Relaxed surfaces of TiV2O4 (Fd-3m)

Miller indices refer to the conventional cell with roughly a = 8.6 Å. A slab's termination, or an adsorbate's site, needn't be the most stable one. Unless it was free, the lattice is the bulk crystal's, which may come from another functional.

A (310) slab (64 O, 16 Ti and 32 V atoms, net moment 4 μB), relaxed in r2SCAN+rVV10:
112
Lattice="8.4964 0 0 0 13.3176 0 0 0 25.403" pbc="T T F"
O 4.211 12.783 7.384
O 4.353 6.075 7.467
V 6.273 6.188 7.752
O 2.241 1.632 8.044
O 6.318 8.068 8.036
V 4.133 1.206 8.055
O 6.056 1.429 8.135
O 2.229 8.075 8.051
Ti 5.174 11.507 8.137
Ti 3.336 4.719 8.167
V 4.159 8.01 8.223
V 6.411 3.219 8.694
O 4.327 3.273 8.736
O 4.174 9.989 8.651
O 8.432 3.366 8.764
O 0.148 9.956 8.798
V 2.162 9.8 8.861
Ti 1.056 2.027 9.298
O 2.03 5.316 9.349
Ti 7.5 8.658 9.348
O 6.499 12.034 9.333
V 0.008 5.279 9.379
O 6.425 5.224 9.465
O 2.106 11.783 9.508
V 0.081 11.886 9.484
O 0.006 0.598 9.923
O 4.239 0.652 10.002
V 6.381 0.704 10.006
V 2.139 7.31 9.969
O 0.045 7.29 10.053
O 4.242 7.338 10.124
V 4.212 2.607 10.722
O 2.112 2.692 10.708
O 6.311 2.69 10.716
O 6.389 9.296 10.698
V 4.287 9.355 10.686
Ti 3.173 12.594 10.71
Ti 5.296 5.953 10.762
O 2.197 9.256 10.79
V 6.378 11.296 11.311
O 4.177 4.623 11.379
V 2.068 4.67 11.389
O 8.474 4.682 11.352
O 4.284 11.294 11.431
O 8.461 11.34 11.432
V 0.009 0.049 11.967
V 8.495 6.635 12.039
O 2.095 6.664 12.007
O 6.405 13.297 11.988
Ti 7.422 3.311 12.055
O 6.395 6.679 12.057
Ti 1.076 10.004 12.078
O 2.101 13.286 12.06
O 0.042 1.995 12.726
V 2.134 1.966 12.659
O 4.228 2.007 12.72
O 8.476 8.647 12.683
O 4.29 8.659 12.677
V 6.382 8.688 12.744
Ti 5.324 0.65 13.325
O 2.147 3.975 13.346
Ti 3.174 7.344 13.348
O 6.349 10.685 13.343
V 4.246 4.019 13.364
O 6.343 3.99 13.396
V 4.258 10.606 13.436
O 2.156 10.675 13.415
V 6.316 5.984 14.014
O 8.425 6.031 14.024
O 4.213 12.631 13.971
O 0.036 12.678 13.972
O 4.226 5.973 14.051
V 2.129 12.676 14.092
O 6.445 1.398 14.613
Ti 1.048 4.701 14.641
V 0.039 1.299 14.717
O 2.141 1.358 14.705
O 2.063 7.964 14.688
O 6.36 7.962 14.695
V 8.46 8.047 14.681
Ti 7.422 11.378 14.693
O 8.49 3.316 15.279
V 6.387 3.344 15.435
O 4.294 3.364 15.35
V 2.132 9.95 15.397
O 8.487 10.002 15.401
O 4.254 10.056 15.48
O 2.177 5.43 15.938
V 4.329 12.086 15.919
O 6.355 12.188 15.895
V 4.256 5.375 16.025
Ti 3.252 1.996 16.055
O 6.278 5.338 16.054
Ti 5.304 8.627 16.105
O 2.251 11.937 16.07
V 6.41 0.854 16.542
O 4.396 0.698 16.605
O 4.184 7.288 16.639
O 0.079 7.381 16.667
V 2.163 7.435 16.709
O 8.422 0.665 16.752
V 8.408 2.644 17.18
Ti 7.584 5.935 17.236
O 1.808 9.225 17.268
V 8.381 9.448 17.348
Ti 0.926 12.465 17.266
O 2.07 2.586 17.367
O 6.477 2.579 17.352
O 6.489 9.022 17.359
V 2.025 4.466 17.651
O 0.105 4.58 17.937
O 8.459 11.189 18.019

A (310) slab (64 O, 16 Ti and 32 V atoms, net moment 4 μB), relaxed in r2SCAN+rVV10:
112
Lattice="8.4964 0 0 0 13.3176 0 0 0 25.4322" pbc="T T F"
O 4.205 10.097 7.304
O 4.196 3.417 7.45
V 2.287 10.068 7.727
O 2.192 11.995 8.036
V 4.298 5.175 8.101
O 2.418 5.549 8.078
O 6.196 5.543 8.102
V 4.257 11.955 8.126
Ti 5.193 8.778 8.152
O 6.201 12.136 8.211
Ti 3.339 2.106 8.263
O 8.433 0.659 8.726
V 2.074 7.291 8.741
O 4.188 7.324 8.687
O 4.378 0.617 8.767
V 6.464 0.583 8.846
O 0.034 7.24 8.858
V 0.063 9.184 9.332
Ti 1.029 12.625 9.323
O 1.963 2.648 9.398
V 8.384 2.563 9.438
Ti 7.386 5.943 9.36
O 6.464 9.354 9.368
O 6.387 2.533 9.47
O 2.103 9.254 9.51
V 2.11 4.671 9.942
O 8.485 4.531 9.982
O 8.495 11.249 9.994
O 4.224 4.708 10.056
O 4.283 11.34 10.068
V 6.407 11.332 10.088
O 2.107 0.011 10.673
Ti 5.296 3.307 10.703
O 2.182 6.668 10.703
V 4.273 6.719 10.687
O 6.356 6.633 10.769
Ti 3.232 9.986 10.794
V 4.214 13.278 10.782
O 6.317 13.315 10.775
V 6.38 8.639 11.332
O 0.011 1.976 11.378
V 2.1 2.003 11.418
O 4.205 1.98 11.401
O 8.461 8.719 11.378
O 4.302 8.655 11.466
O 2.078 4.01 11.977
O 6.379 4.005 12.037
V 8.477 3.956 12.027
Ti 1.053 7.35 12.008
V 8.495 10.709 12.006
Ti 7.415 0.66 12.117
O 6.386 10.631 12.077
O 2.103 10.652 12.09
O 4.279 5.986 12.672
O 8.473 5.984 12.655
V 2.128 12.651 12.667
V 6.376 5.994 12.765
O 0.031 12.659 12.761
O 4.225 12.661 12.777
Ti 3.167 4.667 13.316
O 6.351 7.992 13.342
O 2.13 1.322 13.396
V 4.228 1.371 13.405
V 4.247 7.935 13.426
O 2.138 8.014 13.355
Ti 5.301 11.295 13.424
O 6.326 1.317 13.455
V 6.349 3.324 14.014
O 8.454 3.347 14.031
O 0.054 9.989 13.966
O 4.259 3.351 14.054
O 4.213 9.926 14.054
V 2.132 10.006 14.1
Ti 7.48 8.658 14.639
Ti 1.048 2.02 14.73
O 2.068 5.329 14.658
V 8.462 5.367 14.65
V 0.025 11.926 14.745
O 2.108 12.012 14.663
O 6.431 11.977 14.729
O 6.355 5.316 14.759
V 2.158 7.312 15.345
O 8.472 0.619 15.376
O 4.237 0.796 15.45
O 0.035 7.304 15.365
O 4.247 7.396 15.438
V 6.359 0.656 15.49
O 6.351 9.39 15.922
O 6.211 2.679 16.034
O 2.139 2.794 15.962
V 4.136 2.764 15.994
Ti 5.277 6.02 16.109
O 2.216 9.291 16.065
V 4.311 9.46 16.1
Ti 3.138 12.702 16.072
V 2.216 4.744 16.586
O 4.282 11.405 16.574
O 0.13 4.71 16.665
O 4.185 4.668 16.706
O 8.436 11.321 16.745
V 6.322 11.354 16.691
Ti 7.587 3.221 17.169
O 1.952 6.509 17.221
V 0.049 0.152 17.332
V 0.009 6.69 17.307
Ti 0.945 9.867 17.28
O 1.948 13.102 17.33
O 6.44 6.65 17.396
O 6.666 13.095 17.354
V 6.536 8.576 17.705
O 8.444 1.91 17.983
O 8.453 8.548 18.129

A (310) slab (96 O, 24 Ti and 48 V atoms, net moment 4 μB), relaxed in r2SCAN+rVV10 with the first 62 atoms held:
168
Lattice="8.4964 0 0 0 13.3176 0 0 0 30.7592" pbc="T T F"
O 4.273 5.989 12.692
O 8.472 5.976 12.698
V 2.124 12.632 12.677
O 0.025 12.655 12.741
O 4.223 12.669 12.734
V 6.372 6.012 12.755
O 2.149 1.307 13.386
O 6.348 1.314 13.399
V 4.248 1.371 13.362
Ti 3.186 4.661 13.382
O 2.149 8.015 13.378
V 4.248 7.951 13.402
O 6.348 8.008 13.365
Ti 5.31 11.32 13.382
V 6.372 3.31 14.009
O 0.025 9.984 14.023
O 4.223 9.971 14.03
O 4.273 3.333 14.072
O 8.472 3.347 14.066
V 2.124 10.008 14.087
Ti 1.062 1.998 14.714
O 2.099 5.309 14.731
O 6.397 5.303 14.717
V 0 5.366 14.694
Ti 7.434 8.656 14.714
V 0 11.947 14.733
O 2.099 12.003 14.696
O 6.397 12.01 14.71
V 2.124 7.305 15.341
O 8.472 0.648 15.362
O 4.273 0.662 15.355
V 6.372 0.685 15.419
O 0.025 7.328 15.404
O 4.223 7.342 15.397
O 2.149 2.688 16.042
O 6.348 2.681 16.028
Ti 5.31 5.993 16.045
O 2.149 9.298 16.049
V 4.248 9.361 16.026
Ti 3.186 12.652 16.045
V 4.248 2.624 16.065
O 6.348 9.305 16.063
O 4.223 4.644 16.694
O 0.025 4.657 16.687
O 4.273 11.324 16.736
V 6.372 11.3 16.672
O 8.472 11.337 16.729
V 2.124 4.681 16.75
V 0 0.039 17.358
Ti 7.434 3.329 17.377
V 0 6.62 17.397
O 2.099 6.676 17.36
O 6.397 6.683 17.374
Ti 1.062 9.988 17.377
O 2.099 13.3 17.395
O 6.397 13.293 17.381
V 2.124 1.978 18.004
O 8.472 8.639 18.025
O 4.273 8.653 18.019
O 0.025 2.001 18.068
O 4.223 2.015 18.061
V 6.372 8.676 18.082
O 4.211 10.092 7.303
O 4.2 3.427 7.441
V 2.292 10.063 7.72
O 2.194 11.988 8.041
V 4.301 5.178 8.108
O 2.418 5.542 8.103
O 6.202 5.538 8.108
V 4.262 11.958 8.109
Ti 5.197 8.773 8.156
O 6.205 12.143 8.191
Ti 3.34 2.117 8.252
O 4.382 0.624 8.736
O 8.443 0.66 8.732
O 4.19 7.321 8.697
V 6.47 0.595 8.822
V 2.076 7.286 8.756
O 0.038 7.238 8.858
V 0.067 9.18 9.344
Ti 1.035 12.621 9.329
V 8.394 2.572 9.433
O 1.974 2.657 9.401
Ti 7.394 5.941 9.364
O 6.469 9.349 9.37
O 6.397 2.541 9.469
O 2.105 9.253 9.505
O 8.492 4.535 10.005
V 2.117 4.671 9.974
O 0.008 11.245 10.009
O 4.229 4.716 10.064
O 4.286 11.343 10.051
V 6.412 11.335 10.067
O 2.109 0.009 10.683
O 6.32 0 10.743
Ti 5.309 3.32 10.704
O 2.177 6.673 10.725
V 4.271 6.72 10.698
V 4.217 13.285 10.747
O 6.358 6.638 10.764
Ti 3.234 9.991 10.781
V 6.39 8.637 11.338
O 0.031 1.989 11.37
V 2.114 2.016 11.418
O 4.212 1.987 11.373
O 8.469 8.706 11.392
O 4.311 8.668 11.454
O 2.097 4.014 12.024
O 6.389 4.013 12.042
Ti 1.05 7.338 12.04
V 0.002 10.696 12.024
Ti 7.434 0.66 12.07
V 8.491 3.958 12.055
O 2.105 10.64 12.089
O 6.401 10.633 12.053
Ti 5.298 0.652 18.719
O 2.141 3.978 18.717
V 4.243 4.032 18.704
O 6.345 3.976 18.735
Ti 3.186 7.331 18.689
V 4.251 10.612 18.736
O 2.153 10.675 18.706
O 6.353 10.668 18.67
V 6.362 5.974 19.341
O 0.063 12.64 19.306
O 4.279 6.002 19.389
O 8.46 6.003 19.386
O 4.221 12.603 19.367
V 2.142 12.671 19.421
O 6.425 1.317 20.034
O 2.11 1.353 19.995
O 2.071 7.991 20.017
V 8.465 8.023 20.012
Ti 7.482 11.317 19.979
V 0.023 1.27 20.061
Ti 1.061 4.67 20.055
O 6.358 7.981 20.077
O 8.478 3.275 20.695
O 0.038 9.966 20.708
V 2.164 9.974 20.693
V 6.365 3.319 20.785
O 4.244 3.455 20.754
O 4.256 10.063 20.75
O 2.149 5.45 21.291
V 4.146 5.419 21.326
O 6.353 12.055 21.254
Ti 3.146 2.05 21.395
O 6.222 5.333 21.358
Ti 5.283 8.687 21.43
O 2.221 11.96 21.389
V 4.315 12.128 21.415
O 4.286 0.752 21.901
V 2.222 7.396 21.938
V 6.324 0.704 22.003
O 4.195 7.331 22.027
O 0.134 7.367 22.023
O 8.439 0.669 22.063
Ti 7.588 5.874 22.507
O 1.957 9.165 22.568
V 0.014 9.35 22.65
Ti 0.948 12.535 22.603
O 6.666 2.449 22.656
O 1.953 2.453 22.651
V 0.053 2.813 22.652
O 6.442 9.32 22.719
V 6.54 11.245 23.039
O 8.448 4.563 23.318
O 8.459 11.216 23.456

A (310) slab (96 O, 24 Ti and 48 V atoms, net moment 4 μB), relaxed in r2SCAN+rVV10 with the first 62 atoms held:
168
Lattice="8.4964 0 0 0 13.3176 0 0 0 30.7301" pbc="T T F"
O 0.025 2.001 12.726
V 2.124 1.978 12.662
O 4.223 2.015 12.719
O 8.472 8.639 12.684
O 4.273 8.653 12.677
V 6.372 8.676 12.741
V 4.248 4.034 13.348
Ti 5.31 0.666 13.367
O 2.149 3.971 13.371
O 6.348 3.978 13.385
Ti 3.186 7.325 13.367
V 4.248 10.615 13.387
O 2.149 10.679 13.364
O 6.348 10.672 13.35
V 6.372 5.973 13.994
O 0.025 12.648 14.009
O 4.223 12.634 14.016
O 4.273 5.997 14.058
O 8.472 6.01 14.051
V 2.124 12.671 14.072
V 0 1.293 14.719
O 2.099 1.349 14.682
O 6.397 1.356 14.695
Ti 1.062 4.661 14.699
V 0 8.03 14.68
O 2.099 7.973 14.717
O 6.397 7.966 14.703
Ti 7.434 11.32 14.699
O 4.273 3.326 15.341
O 8.472 3.312 15.347
V 2.124 9.969 15.326
V 6.372 3.349 15.404
O 0.025 9.992 15.39
O 4.223 10.006 15.383
Ti 3.186 1.998 16.031
O 6.348 5.345 16.014
O 2.149 5.352 16.027
Ti 5.31 8.656 16.031
O 2.149 11.961 16.035
V 4.248 12.025 16.011
O 6.348 11.968 16.048
V 4.248 5.288 16.05
V 6.372 0.646 16.658
O 4.273 0.67 16.721
O 8.472 0.683 16.714
O 0.025 7.321 16.672
V 2.124 7.344 16.736
O 4.223 7.307 16.679
V 0 2.703 17.343
O 2.099 9.34 17.345
O 2.099 2.646 17.38
O 6.397 2.639 17.366
Ti 7.434 5.993 17.363
V 0 9.283 17.382
O 6.397 9.347 17.359
Ti 1.062 12.652 17.363
V 2.124 4.642 17.989
O 4.223 4.679 18.046
O 4.273 11.316 18.004
O 8.472 11.303 18.011
O 0.025 4.665 18.053
V 6.372 11.339 18.068
O 4.211 12.783 7.385
O 4.346 6.075 7.459
V 6.268 6.19 7.745
O 6.313 8.069 8.04
V 4.132 1.207 8.056
O 6.057 1.424 8.148
O 2.235 1.614 8.057
O 2.22 8.073 8.055
Ti 5.173 11.507 8.138
Ti 3.333 4.721 8.169
V 4.153 8.01 8.213
O 4.17 9.99 8.649
V 6.41 3.219 8.689
O 4.323 3.272 8.73
O 8.432 3.364 8.763
V 2.154 9.808 8.848
O 0.137 9.956 8.804
Ti 1.05 2.023 9.306
O 6.488 12.039 9.344
V 0.008 5.279 9.375
O 2.031 5.311 9.358
Ti 7.494 8.653 9.353
O 6.425 5.223 9.456
O 2.096 11.789 9.502
V 0.072 11.89 9.484
O 8.495 0.6 9.947
O 4.233 0.661 10.003
V 6.372 0.704 10.026
V 2.133 7.303 9.973
O 0.041 7.287 10.065
O 4.237 7.346 10.115
V 4.206 2.613 10.722
O 2.107 2.697 10.709
O 6.304 2.697 10.706
Ti 5.293 5.959 10.748
O 6.385 9.3 10.704
V 4.283 9.36 10.684
Ti 3.161 12.607 10.702
O 2.193 9.254 10.77
O 8.48 4.686 11.347
V 6.374 11.305 11.315
O 4.175 4.634 11.37
V 2.069 4.671 11.402
O 4.282 11.31 11.411
O 8.451 11.344 11.433
V 8.493 0.05 11.993
Ti 7.424 3.314 12.038
O 2.099 6.662 12.02
O 6.394 6.679 12.043
Ti 1.059 9.992 12.048
O 6.391 13.305 12.022
V 0 6.627 12.055
O 2.093 13.296 12.056
O 2.143 0.013 18.708
O 6.341 0.022 18.674
Ti 5.307 3.326 18.682
O 2.146 6.638 18.687
V 4.248 6.691 18.675
O 6.347 6.656 18.71
Ti 3.176 10.003 18.692
V 4.245 13.268 18.737
O 0.034 2.007 19.32
O 4.203 1.974 19.298
V 6.317 8.647 19.328
V 2.125 2.012 19.415
O 4.232 8.631 19.383
O 8.423 8.683 19.36
Ti 7.409 0.71 20.028
V 0.034 3.958 20.046
O 2.137 4.018 20.026
O 6.441 4.063 19.96
Ti 1.045 7.358 19.982
O 2.055 10.62 20.024
O 6.355 10.621 20.021
V 8.454 10.704 20.008
O 8.485 5.971 20.615
O 4.289 6.03 20.665
V 2.124 12.613 20.704
O 8.482 12.657 20.727
V 6.381 6.014 20.757
O 4.247 12.718 20.783
V 4.32 1.428 21.246
O 6.344 1.528 21.228
O 2.177 8.094 21.274
O 2.239 1.279 21.386
Ti 3.246 4.665 21.377
V 4.256 8.039 21.355
O 6.279 8.007 21.372
Ti 5.299 11.295 21.424
O 4.385 3.362 21.926
V 6.403 3.509 21.882
O 0.075 10.046 22
O 4.183 9.954 21.967
V 2.162 10.099 22.041
O 8.418 3.328 22.081
V 8.401 5.308 22.517
Ti 0.925 1.811 22.592
Ti 7.581 8.597 22.561
O 1.809 11.894 22.582
O 2.065 5.249 22.69
O 6.468 5.245 22.675
O 6.483 11.704 22.673
V 8.38 12.11 22.674
V 2.02 7.128 22.985
O 8.46 0.534 23.345
O 0.098 7.242 23.271
